Relaxed surfaces of YAsNi (P63/mmc)

Miller indices refer to the conventional cell with roughly a = 4.0 Å, c = 15.2 Å. A slab's termination, or an adsorbate's site, needn't be the most stable one. Unless it was free, the lattice is the bulk crystal's, which may come from another functional.

A (11-28) slab (32 As, 32 Ni and 32 Y atoms), relaxed in PBEsol:
96
Lattice="6.9421 0 0 0 22.1042 0 0 0 25.1159" pbc="T T F"
As 4.596 3.687 7.633
As 2.346 14.739 7.633
As 4.701 9.322 7.697
As 2.241 20.374 7.697
Y 3.344 0.951 7.922
Y 3.595 6.412 7.852
Y 3.598 12.003 7.922
Y 3.347 17.464 7.852
Ni 2.474 9.067 7.961
Ni 4.468 20.119 7.961
Ni 2.392 3.826 8.284
Ni 4.55 14.878 8.284
As 1.013 2.133 9.016
As 1.056 7.642 8.998
Ni 5.705 7.675 9.014
As 5.929 13.185 9.016
Ni 1.238 18.727 9.014
As 5.886 18.694 8.998
Ni 5.659 2.171 9.052
Y 6.826 4.878 9.137
Y 0.028 10.412 9.127
Ni 1.283 13.223 9.052
Y 0.116 15.931 9.137
Y 6.914 21.464 9.127
Ni 2.279 6.066 10.218
Ni 4.664 17.118 10.218
As 4.6 0.671 10.474
Ni 2.265 0.833 10.536
Y 3.454 8.997 10.475
As 2.342 11.723 10.474
Ni 4.677 11.885 10.536
Y 3.488 20.049 10.475
Y 3.497 3.473 10.563
As 4.601 6.328 10.585
Y 3.445 14.525 10.563
As 2.341 17.38 10.585
Ni 5.777 4.783 11.836
Y 0.043 7.568 11.841
As 5.792 10.295 11.809
Ni 1.165 15.836 11.836
Y 6.899 18.62 11.841
As 1.15 21.347 11.809
Y 6.898 2.048 11.853
As 1.153 4.847 11.894
Ni 1.173 10.383 11.931
Y 0.045 13.1 11.853
As 5.789 15.899 11.894
Ni 5.769 21.436 11.931
Ni 2.298 3.302 13.185
As 2.318 8.838 13.222
Ni 4.644 14.354 13.185
As 4.624 19.89 13.222
Y 3.426 0.585 13.263
As 4.621 3.39 13.307
Y 3.428 6.117 13.275
Ni 4.636 8.902 13.28
Y 3.516 11.637 13.263
As 2.321 14.442 13.307
Y 3.515 17.169 13.275
Ni 2.306 19.954 13.28
As 5.812 7.357 14.53
As 1.13 18.409 14.53
Ni 5.737 1.8 14.58
As 1.129 1.962 14.642
Y 0.017 4.688 14.641
Y 6.916 10.212 14.553
Ni 1.206 12.852 14.58
As 5.813 13.014 14.642
Y 6.925 15.741 14.641
Y 0.026 21.264 14.553
Ni 1.193 7.619 14.898
Ni 5.75 18.671 14.898
Y 3.443 3.273 15.989
Y 3.587 8.807 15.979
Y 3.499 14.326 15.989
Y 3.355 19.859 15.979
Ni 2.188 0.462 16.063
As 4.484 0.5 16.1
As 2.415 6.043 16.118
Ni 4.709 6.01 16.102
Ni 4.754 11.514 16.063
As 2.458 11.552 16.1
Ni 2.234 17.062 16.102
As 4.527 17.095 16.118
Ni 1.079 9.859 16.832
Ni 5.863 20.911 16.832
Y 6.815 1.682 17.194
Ni 0.997 4.618 17.154
Y 0.127 12.734 17.194
Ni 5.945 15.67 17.154
Y 6.819 7.274 17.264
Y 0.124 18.326 17.264
As 5.712 4.363 17.419
As 1.23 15.415 17.419
As 5.818 9.998 17.483
As 1.125 21.05 17.483

A (0001) slab (8 As, 8 Ni and 8 Y atoms), relaxed in PBEsol:
24
Lattice="4.008 0 0 0 6.9421 0 0 0 30.5174" pbc="T T F"
Y 0 6.846 8.013
As 2.004 1.251 9.367
As 0 4.562 9.519
Ni 2.004 5.806 9.641
Ni 0 2.278 9.69
Y 2.004 3.479 11.426
Y 0 6.936 11.473
Ni 0 2.311 13.259
Ni 2.004 5.785 13.254
As 2.004 1.157 13.395
As 0 4.623 13.426
Y 2.004 3.472 15.255
Y 0 6.941 15.262
As 0 2.314 17.122
As 2.004 5.79 17.091
Ni 2.004 1.16 17.258
Ni 0 4.628 17.263
Y 2.004 3.477 19.045
Y 0 6.934 19.091
Ni 2.004 1.193 20.828
Ni 0 4.607 20.876
As 2.004 5.851 20.998
As 0 2.22 21.15
Y 2.004 3.567 22.504

A (10-13) slab (16 As, 16 Ni and 16 Y atoms), relaxed in PBEsol with the first 18 atoms held:
48
Lattice="4.008 0 0 2.004 18.4391 0 0 0 26.2808" pbc="T T F"
Ni 2.004 3.365 11.354
Y 4.008 5.499 11.412
As 2.004 7.766 11.562
As 2.004 16.659 12.039
Y 2.004 0.399 12.128
As 4.008 2.577 12.217
As 4.008 11.47 12.694
Y 2.004 13.738 12.844
Ni 4.008 15.871 12.902
Ni 2.004 6.325 13.379
Y 4.008 8.638 13.56
Ni 2.004 10.952 13.741
Ni 4.008 1.405 14.219
Y 2.004 3.538 14.276
As 4.008 5.806 14.426
As 4.008 14.699 14.904
Y 2.004 16.878 14.992
As 2.004 0.617 15.081
Ni 2.004 10.454 8.031
Y 4.008 12.495 8.029
Ni 2.004 14.673 8.101
As 4.008 9.525 8.403
Y 2.004 7.381 8.647
Ni 4.008 5.353 8.823
As 2.004 0.217 9.209
As 2.004 4.418 9.197
Y 4.008 2.267 9.351
As 2.004 13.372 9.924
Y 4.008 15.765 9.952
Ni 2.004 17.829 9.996
Ni 4.008 8.24 10.413
Y 2.004 10.535 10.694
Ni 4.008 12.947 10.904
As 2.004 9.489 15.498
Y 4.008 11.782 15.679
Ni 2.004 13.917 15.846
Ni 4.008 4.407 16.308
Y 2.004 6.646 16.546
Ni 4.008 9.061 16.596
Y 4.008 1.579 17.078
Ni 4.008 17.849 17.076
As 2.004 3.711 17.21
Y 4.008 14.996 17.783
As 2.004 12.817 17.947
As 2.004 17.096 17.909
Ni 4.008 11.874 18.272
As 4.008 7.725 18.475
Y 2.004 9.77 18.464
